Relaxed structures from a DFT study of cyclo[CH2CH2CHCHCH] adsorbed on Si-terminated HfSi(210) (axes b < c < a)

They can include metastable forms and reference structures, such as a clean host or a free molecule. Learned potentials proposed many of the starting structures, and made any amorphous part.

A slab (C5H7Hf24Si24), relaxed in rev-vdW-DF2 with the first 20 atoms held:
60
Lattice="11.48 0 0 -4.7718 9.3161 0 0 0 22.5" pbc="T T F"
Si 0.788 1.233 6
Si 4.815 4.577 6
Si -1.598 5.891 6
Si 2.429 9.235 6
Hf 9.566 1.217 6.156
Hf 3.223 2.393 6.156
Hf 7.18 5.875 6.156
Hf 0.837 7.051 6.156
Hf 6.514 2.595 6.669
Hf 0.172 3.771 6.669
Hf 4.129 7.253 6.669
Hf -2.214 8.428 6.669
Si 4.923 0.411 6.825
Si 8.95 3.754 6.825
Si 2.537 5.069 6.825
Si 6.564 8.412 6.825
Si 2.329 3.303 8.543
Si 7.395 4.618 8.543
Si -0.057 7.961 8.543
Si 5.009 9.276 8.543
Hf 4.69 4.626 8.745
Hf 0.734 1.122 8.754
Hf -1.658 5.771 8.769
Hf 2.304 9.262 8.766
Hf 4.028 1.335 9.207
Hf 1.65 5.994 9.245
Hf 6.792 7.143 9.223
Si 6.455 2.531 9.344
Hf 9.177 2.487 9.255
Si -2.313 8.424 9.337
Si 0.069 3.766 9.351
Si 4.075 7.181 9.426
Hf 2.227 3.334 11.172
Si 4.911 3.272 11.207
Hf -0.14 7.987 11.176
Hf 4.952 9.241 11.176
Hf 7.287 4.563 11.275
Si -0.166 2.099 11.36
Si -2.539 6.754 11.375
Si 2.569 7.982 11.376
Hf 1.602 0.128 11.599
Hf 6.737 1.246 11.613
Hf -0.801 4.757 11.629
Hf 4.407 5.847 11.834
Si 6.678 7.359 11.915
Si 4 1.181 12.02
Si 1.591 5.86 12.049
Si 9.007 2.582 12.07
C 5.866 4.927 13.754
H 5.331 2.763 13.897
H 6.957 5.048 13.875
H 3.064 3.58 14.002
C 5.035 6.04 14.212
H 5.353 7.08 14.27
C 5.237 3.71 14.45
C 3.76 5.61 14.519
C 3.756 4.104 14.688
H 2.961 6.26 14.873
H 5.744 3.566 15.422
H 3.419 3.841 15.705

A slab (C5H7Hf24Si24), relaxed in rev-vdW-DF2 with the first 20 atoms held:
60
Lattice="11.48 0 0 -4.7718 9.3161 0 0 0 22.5" pbc="T T F"
Si 0.788 1.233 6
Si 4.815 4.577 6
Si -1.598 5.891 6
Si 2.429 9.235 6
Hf 9.566 1.217 6.156
Hf 3.223 2.393 6.156
Hf 7.18 5.875 6.156
Hf 0.837 7.051 6.156
Hf 6.514 2.595 6.669
Hf 0.172 3.771 6.669
Hf 4.129 7.253 6.669
Hf -2.214 8.428 6.669
Si 4.923 0.411 6.825
Si 8.95 3.754 6.825
Si 2.537 5.069 6.825
Si 6.564 8.412 6.825
Si 2.329 3.303 8.543
Si 7.395 4.618 8.543
Si -0.057 7.961 8.543
Si 5.009 9.276 8.543
Hf 0.741 1.105 8.764
Hf 4.685 4.609 8.757
Hf -1.651 5.766 8.758
Hf 2.298 9.272 8.752
Hf 9.176 2.486 9.25
Hf 1.639 5.995 9.226
Hf 4.041 1.333 9.261
Si 0.075 3.757 9.342
Hf 6.792 7.144 9.258
Si 4.063 7.185 9.35
Si 6.454 2.522 9.373
Si -2.303 8.413 9.358
Hf 2.219 3.335 11.165
Hf 7.36 4.534 11.181
Hf -0.15 7.986 11.185
Hf 4.971 9.185 11.188
Si 4.931 3.33 11.301
Si 2.552 7.982 11.335
Si -0.161 2.076 11.356
Si -2.546 6.732 11.362
Hf 1.539 0.064 11.613
Hf -0.804 4.739 11.617
Hf 4.34 5.895 11.615
Hf 6.739 1.224 11.705
Si 1.6 5.836 12.03
Si 9.039 2.548 12.059
Si 6.625 7.194 12.076
Si 3.914 1.201 12.168
H 0.471 7.855 13.82
C 4.54 1.461 14.084
C 6.029 1.496 14.144
H 6.62 2.417 14.092
C 6.539 0.239 14.335
H 7.598 0.002 14.44
H 4.047 2.379 14.434
C 0.65 8.58 14.645
H -1.521 9.035 14.614
C 4.208 0.188 14.888
H 0.891 7.949 15.516
H 4.162 0.457 15.958

A slab (C5H7Hf24Si24), relaxed in rev-vdW-DF2 with the first 20 atoms held:
60
Lattice="11.48 0 0 -4.7718 9.3161 0 0 0 22.5" pbc="T T F"
Si 0.788 1.233 6
Si 4.815 4.577 6
Si -1.598 5.891 6
Si 2.429 9.235 6
Hf 9.566 1.217 6.156
Hf 3.223 2.393 6.156
Hf 7.18 5.875 6.156
Hf 0.837 7.051 6.156
Hf 6.514 2.595 6.669
Hf 0.172 3.771 6.669
Hf 4.129 7.253 6.669
Hf -2.214 8.428 6.669
Si 4.923 0.411 6.825
Si 8.95 3.754 6.825
Si 2.537 5.069 6.825
Si 6.564 8.412 6.825
Si 2.329 3.303 8.543
Si 7.395 4.618 8.543
Si -0.057 7.961 8.543
Si 5.009 9.276 8.543
Hf 4.684 4.618 8.749
Hf 0.733 1.114 8.764
Hf -1.645 5.768 8.754
Hf 2.301 9.264 8.75
Hf 4.018 1.336 9.218
Hf 1.645 6.006 9.212
Hf 6.788 7.136 9.248
Si 6.453 2.52 9.342
Hf 9.186 2.49 9.26
Si -2.317 8.416 9.343
Si 0.083 3.764 9.356
Si 4.074 7.184 9.418
Si 4.994 3.288 11.238
Hf 2.273 3.372 11.234
Hf 7.385 4.539 11.181
Hf -0.149 8.013 11.159
Hf 4.993 9.228 11.191
Si -2.535 6.754 11.339
Si -0.125 2.102 11.384
Si 2.588 7.988 11.351
Hf 1.595 0.095 11.62
Hf 6.75 1.236 11.611
Hf -0.814 4.756 11.618
Hf 4.358 5.839 11.826
Si 1.51 5.926 11.949
Si 4.01 1.195 12.028
Si 6.654 7.234 12.037
Si 9.037 2.546 12.076
H 2.716 3.861 13.941
C 3.681 4.379 13.852
H 5.345 2.903 13.964
H 6.783 4.846 14.042
C 3.749 5.78 14.206
H 2.899 6.463 14.236
C 4.905 3.748 14.518
C 5.06 6.161 14.46
C 5.903 4.922 14.707
H 5.355 7.16 14.774
H 4.599 3.35 15.503
H 6.311 4.949 15.733

A slab (C5H7Hf24Si24), relaxed in rev-vdW-DF2 with the first 20 atoms held:
60
Lattice="11.48 0 0 -4.7718 9.3161 0 0 0 22.5" pbc="T T F"
Si 0.788 1.233 6
Si 4.815 4.577 6
Si -1.598 5.891 6
Si 2.429 9.235 6
Hf 9.566 1.217 6.156
Hf 3.223 2.393 6.156
Hf 7.18 5.875 6.156
Hf 0.837 7.051 6.156
Hf 6.514 2.595 6.669
Hf 0.172 3.771 6.669
Hf 4.129 7.253 6.669
Hf -2.214 8.428 6.669
Si 4.923 0.411 6.825
Si 8.95 3.754 6.825
Si 2.537 5.069 6.825
Si 6.564 8.412 6.825
Si 2.329 3.303 8.543
Si 7.395 4.618 8.543
Si -0.057 7.961 8.543
Si 5.009 9.276 8.543
Hf -1.636 5.76 8.743
Hf 0.742 1.105 8.76
Hf 4.691 4.614 8.755
Hf 2.3 9.271 8.751
Hf 4.029 1.333 9.248
Hf 9.179 2.482 9.241
Hf 6.785 7.15 9.243
Hf 1.63 5.995 9.281
Si 4.056 7.186 9.35
Si -2.304 8.415 9.337
Si 6.453 2.52 9.353
Si 0.083 3.762 9.394
Hf 2.276 3.3 11.185
Hf 7.388 4.522 11.175
Si -2.578 6.75 11.22
Hf -0.165 7.957 11.226
Hf 5.001 9.206 11.183
Si 2.594 7.983 11.311
Si -0.14 2.099 11.355
Si 4.976 3.304 11.357
Hf 1.603 0.103 11.606
Hf 6.765 1.232 11.618
Hf 4.466 5.899 11.58
Hf -0.796 4.81 11.753
Si 4.007 1.177 12.068
Si 9.044 2.549 12.064
Si 6.691 7.235 12.076
Si 1.823 5.756 12.152
C -0.247 6.642 13.498
H -0.692 7.673 13.451
C 1.207 6.448 13.87
C -0.997 5.551 14.017
H 1.73 7.39 14.095
H -2.078 5.619 14.158
H 0.027 3.657 14.498
C -0.129 4.669 14.914
H 2.084 4.774 15.026
C 1.208 5.439 15.034
H -0.61 4.518 15.895
H 1.228 6 15.984

A slab (C5H7Hf24Si24), relaxed in rev-vdW-DF2 with the first 20 atoms held:
60
Lattice="11.48 0 0 -4.7718 9.3161 0 0 0 22.5" pbc="T T F"
Si 0.788 1.233 6
Si 4.815 4.577 6
Si -1.598 5.891 6
Si 2.429 9.235 6
Hf 9.566 1.217 6.156
Hf 3.223 2.393 6.156
Hf 7.18 5.875 6.156
Hf 0.837 7.051 6.156
Hf 6.514 2.595 6.669
Hf 0.172 3.771 6.669
Hf 4.129 7.253 6.669
Hf -2.214 8.428 6.669
Si 4.923 0.411 6.825
Si 8.95 3.754 6.825
Si 2.537 5.069 6.825
Si 6.564 8.412 6.825
Si 2.329 3.303 8.543
Si 7.395 4.618 8.543
Si -0.057 7.961 8.543
Si 5.009 9.276 8.543
Hf 4.69 4.631 8.746
Hf 0.733 1.121 8.753
Hf -1.661 5.769 8.77
Hf 2.304 9.262 8.767
Hf 4.031 1.336 9.219
Hf 1.649 5.995 9.242
Hf 6.792 7.142 9.218
Si 6.458 2.531 9.344
Hf 9.182 2.485 9.25
Si 0.068 3.766 9.347
Si -2.314 8.426 9.34
Si 4.072 7.178 9.425
Hf 2.224 3.34 11.166
Si 4.912 3.273 11.191
Hf -0.135 7.994 11.18
Hf 4.954 9.231 11.178
Hf 7.309 4.546 11.278
Si -0.158 2.095 11.359
Si -2.531 6.751 11.383
Si 2.574 7.97 11.39
Hf 1.616 0.133 11.599
Hf 6.744 1.238 11.608
Hf -0.797 4.754 11.628
Hf 4.439 5.865 11.842
Si 6.676 7.37 11.906
Si 1.591 5.856 12.044
Si 4.014 1.199 12.056
Si 9.025 2.566 12.065
H 6.743 3.993 13.594
C 6.14 4.925 13.667
H 4.168 3.848 13.841
C 4.746 4.754 14.029
H 7.461 6.626 14.277
C 4.23 5.925 14.556
H 5.359 7.821 14.571
C 6.638 6.001 14.653
H 3.198 6.048 14.883
C 5.368 6.818 15.022
H 7.015 5.479 15.552
H 5.292 6.967 16.114
